Relaxed structures from a DFT study of the etch step (*Si)3SiH + Cl2(g) → (*Si)3SiCl + HCl(g) (Cl2 replacing H) on Si(111), with one H on each top Si atom

They can include metastable forms and reference structures, such as a clean host or a free molecule. Learned potentials proposed many of the starting structures, and made any amorphous part.

A slab (Cl2H18Si54), relaxed in r2SCAN+rVV10 with the first 27 atoms held:
74
Lattice="11.531 0 0 -5.7655 9.9861 0 0 0 27.5" pbc="T T F"
H 1.922 1.11 6
H 5.765 1.11 6
H 9.609 1.11 6
H 0 4.438 6
H 3.844 4.438 6
H 7.687 4.438 6
H -1.922 7.767 6
H 1.922 7.767 6
H 5.766 7.767 6
Si 1.922 1.11 7.496
Si 5.765 1.11 7.496
Si 9.609 1.11 7.496
Si 0 4.438 7.496
Si 3.844 4.438 7.496
Si 7.687 4.438 7.496
Si -1.922 7.767 7.496
Si 1.922 7.767 7.496
Si 5.766 7.767 7.496
Si 0 0 8.28
Si 3.844 0 8.28
Si 7.687 0 8.28
Si -1.922 3.329 8.28
Si 1.922 3.329 8.28
Si 5.766 3.329 8.28
Si -3.844 6.657 8.28
Si 0 6.657 8.28
Si 3.844 6.657 8.28
Si -0.001 0 10.63
Si 3.84 0.002 10.622
Si 7.691 0.001 10.63
Si -1.921 3.328 10.63
Si 1.921 3.329 10.63
Si 5.767 3.33 10.63
Si 0.001 6.654 10.63
Si 3.845 6.657 10.633
Si 7.686 6.655 10.63
Si 0 2.219 11.419
Si 3.844 2.218 11.409
Si 7.688 2.219 11.417
Si -1.922 5.547 11.417
Si 1.924 5.547 11.425
Si 5.766 5.548 11.424
Si -3.843 8.876 11.408
Si -0.002 8.878 11.398
Si 3.846 8.875 11.425
Si -0.019 8.887 13.745
Si 0.001 2.218 13.772
Si 3.842 2.218 13.755
Si 7.689 2.219 13.769
Si -1.921 5.546 13.769
Si 1.926 5.538 13.783
Si 5.767 5.547 13.779
Si -3.844 8.878 13.755
Si 3.854 8.878 13.783
Si 1.926 1.107 14.526
Si 5.764 1.112 14.524
Si 9.61 1.112 14.539
Si -0.002 4.436 14.539
Si 3.852 4.426 14.541
Si 7.69 4.436 14.536
Si -1.926 7.767 14.524
Si 1.905 7.776 14.485
Si 5.78 7.766 14.54
H 1.932 1.103 16.021
H 5.757 1.099 16.019
H 9.609 1.114 16.034
H -0.004 4.436 16.034
H 3.862 4.37 16.031
H 7.695 4.434 16.031
H -1.917 7.779 16.019
H 1.804 7.835 15.996
H 5.834 7.784 16.031
Cl 3.232 7.006 17.34
Cl 4.584 6.225 18.65

A slab (Cl2H18Si54), relaxed in r2SCAN+rVV10 with the first 27 atoms held:
74
Lattice="11.531 0 0 -5.7655 9.9861 0 0 0 27.5" pbc="T T F"
H 1.922 1.11 6
H 5.765 1.11 6
H 9.609 1.11 6
H 0 4.438 6
H 3.844 4.438 6
H 7.687 4.438 6
H -1.922 7.767 6
H 1.922 7.767 6
H 5.766 7.767 6
Si 1.922 1.11 7.496
Si 5.765 1.11 7.496
Si 9.609 1.11 7.496
Si 0 4.438 7.496
Si 3.844 4.438 7.496
Si 7.687 4.438 7.496
Si -1.922 7.767 7.496
Si 1.922 7.767 7.496
Si 5.766 7.767 7.496
Si 0 0 8.28
Si 3.844 0 8.28
Si 7.687 0 8.28
Si -1.922 3.329 8.28
Si 1.922 3.329 8.28
Si 5.766 3.329 8.28
Si -3.844 6.657 8.28
Si 0 6.657 8.28
Si 3.844 6.657 8.28
Si 0 0 10.63
Si 3.841 0.002 10.63
Si 7.69 0.002 10.631
Si 1.922 3.326 10.63
Si 5.766 3.328 10.634
Si 9.609 3.326 10.63
Si 0 6.655 10.621
Si 3.847 6.656 10.63
Si 7.685 6.656 10.63
Si 0.001 2.218 11.418
Si 3.845 2.22 11.427
Si 7.687 2.22 11.427
Si -1.92 5.548 11.403
Si 1.921 5.548 11.404
Si 5.766 5.545 11.428
Si -3.844 8.875 11.417
Si 0 8.874 11.401
Si 3.845 8.875 11.417
Si -1.918 5.546 13.747
Si 1.92 5.546 13.748
Si 0 8.854 13.748
Si 0.001 2.218 13.771
Si 3.838 2.224 13.786
Si 7.694 2.224 13.787
Si 5.767 5.545 13.784
Si -3.844 8.874 13.769
Si 3.846 8.874 13.769
Si 1.919 1.105 14.538
Si 5.766 1.088 14.495
Si 9.614 1.104 14.538
Si 0.001 4.441 14.522
Si 3.833 4.449 14.538
Si 7.701 4.449 14.538
Si -1.923 7.759 14.523
Si 1.924 7.759 14.522
Si 5.767 7.766 14.537
H 5.764 0.971 16.005
H 1.915 1.101 16.033
H 9.619 1.1 16.033
H 0 4.452 16.017
H 3.774 4.494 16.028
H 7.764 4.497 16.027
H -1.914 7.75 16.018
H 1.913 7.753 16.018
H 5.767 7.774 16.032
Cl 5.786 2.727 17.291
Cl 5.81 4.394 18.453

A slab (Cl2H18Si54), relaxed in r2SCAN+rVV10 with the first 27 atoms held:
74
Lattice="11.531 0 0 -5.7655 9.9861 0 0 0 27.5" pbc="T T F"
H 1.922 1.11 6
H 5.765 1.11 6
H 9.609 1.11 6
H 0 4.438 6
H 3.844 4.438 6
H 7.687 4.438 6
H -1.922 7.767 6
H 1.922 7.767 6
H 5.766 7.767 6
Si 1.922 1.11 7.496
Si 5.765 1.11 7.496
Si 9.609 1.11 7.496
Si 0 4.438 7.496
Si 3.844 4.438 7.496
Si 7.687 4.438 7.496
Si -1.922 7.767 7.496
Si 1.922 7.767 7.496
Si 5.766 7.767 7.496
Si 0 0 8.28
Si 3.844 0 8.28
Si 7.687 0 8.28
Si -1.922 3.329 8.28
Si 1.922 3.329 8.28
Si 5.766 3.329 8.28
Si -3.844 6.657 8.28
Si 0 6.657 8.28
Si 3.844 6.657 8.28
Si -0.001 0 10.63
Si 3.841 0.002 10.622
Si 7.692 0.001 10.63
Si -1.921 3.328 10.63
Si 1.921 3.329 10.63
Si 5.767 3.331 10.63
Si 0.001 6.653 10.63
Si 3.845 6.657 10.633
Si 7.686 6.655 10.63
Si 0 2.219 11.419
Si 3.845 2.218 11.407
Si 7.688 2.22 11.418
Si -1.922 5.547 11.418
Si 1.924 5.547 11.426
Si 5.766 5.548 11.426
Si -3.842 8.877 11.406
Si -0.001 8.877 11.399
Si 3.846 8.875 11.426
Si -0.019 8.888 13.745
Si 0.001 2.218 13.771
Si 3.843 2.218 13.752
Si 7.689 2.22 13.77
Si -1.922 5.546 13.769
Si 1.926 5.538 13.785
Si 5.767 5.547 13.781
Si -3.843 8.879 13.751
Si 3.854 8.878 13.785
Si 1.926 1.107 14.524
Si 5.763 1.113 14.523
Si 9.61 1.113 14.539
Si -0.003 4.436 14.539
Si 3.851 4.424 14.54
Si 7.69 4.437 14.537
Si -1.926 7.767 14.523
Si 1.905 7.776 14.487
Si 5.783 7.768 14.539
H 1.934 1.102 16.019
H 5.756 1.1 16.018
H 9.61 1.116 16.034
H -0.006 4.435 16.034
H 3.862 4.358 16.03
H 7.695 4.434 16.032
H -1.92 7.781 16.018
H 1.798 7.836 15.998
H 5.847 7.792 16.029
Cl 3.281 6.995 17.301
Cl 4.679 6.2 18.548

A slab (ClH17Si54), relaxed in r2SCAN+rVV10 with the first 27 atoms held:
72
Lattice="11.531 0 0 -5.7655 9.9861 0 0 0 27.5" pbc="T T F"
H 1.922 1.11 6
H 5.765 1.11 6
H 9.609 1.11 6
H 0 4.438 6
H 3.844 4.438 6
H 7.687 4.438 6
H -1.922 7.767 6
H 1.922 7.767 6
H 5.766 7.767 6
Si 1.922 1.11 7.496
Si 5.765 1.11 7.496
Si 9.609 1.11 7.496
Si 0 4.438 7.496
Si 3.844 4.438 7.496
Si 7.687 4.438 7.496
Si -1.922 7.767 7.496
Si 1.922 7.767 7.496
Si 5.766 7.767 7.496
Si 0 0 8.28
Si 3.844 0 8.28
Si 7.687 0 8.28
Si -1.922 3.329 8.28
Si 1.922 3.329 8.28
Si 5.766 3.329 8.28
Si -3.844 6.657 8.28
Si 0 6.657 8.28
Si 3.844 6.657 8.28
Si 0 0 10.63
Si 7.688 0 10.63
Si -1.922 3.329 10.63
Si 1.92 3.328 10.629
Si 5.767 3.328 10.629
Si -3.841 6.658 10.629
Si -0.002 6.658 10.629
Si 3.844 6.659 10.629
Si -1.922 9.984 10.629
Si 0 2.219 11.418
Si 3.844 2.218 11.41
Si 7.689 2.218 11.419
Si -1.921 5.547 11.419
Si 1.923 5.548 11.411
Si 5.767 5.548 11.41
Si -3.844 8.876 11.419
Si 0.001 8.877 11.418
Si 3.844 8.877 11.419
Si 0 2.219 13.769
Si 3.845 2.208 13.763
Si 7.688 2.219 13.77
Si -1.921 5.547 13.77
Si 1.913 5.553 13.764
Si 5.775 5.552 13.762
Si -3.843 8.876 13.771
Si 0 8.877 13.77
Si 3.844 8.877 13.77
Si 1.92 1.109 14.536
Si 5.769 1.109 14.536
Si 9.61 1.109 14.533
Si 0 4.435 14.536
Si 3.845 4.438 14.49
Si 7.69 4.436 14.536
Si -1.92 7.766 14.533
Si 1.924 7.769 14.535
Si 5.765 7.768 14.536
H 1.924 1.109 16.03
H 5.765 1.106 16.031
H 9.611 1.11 16.028
H -0.001 4.438 16.03
H 7.689 4.44 16.031
H -1.919 7.766 16.028
H 1.92 7.768 16.03
H 5.769 7.764 16.03
Cl 3.847 4.437 16.579
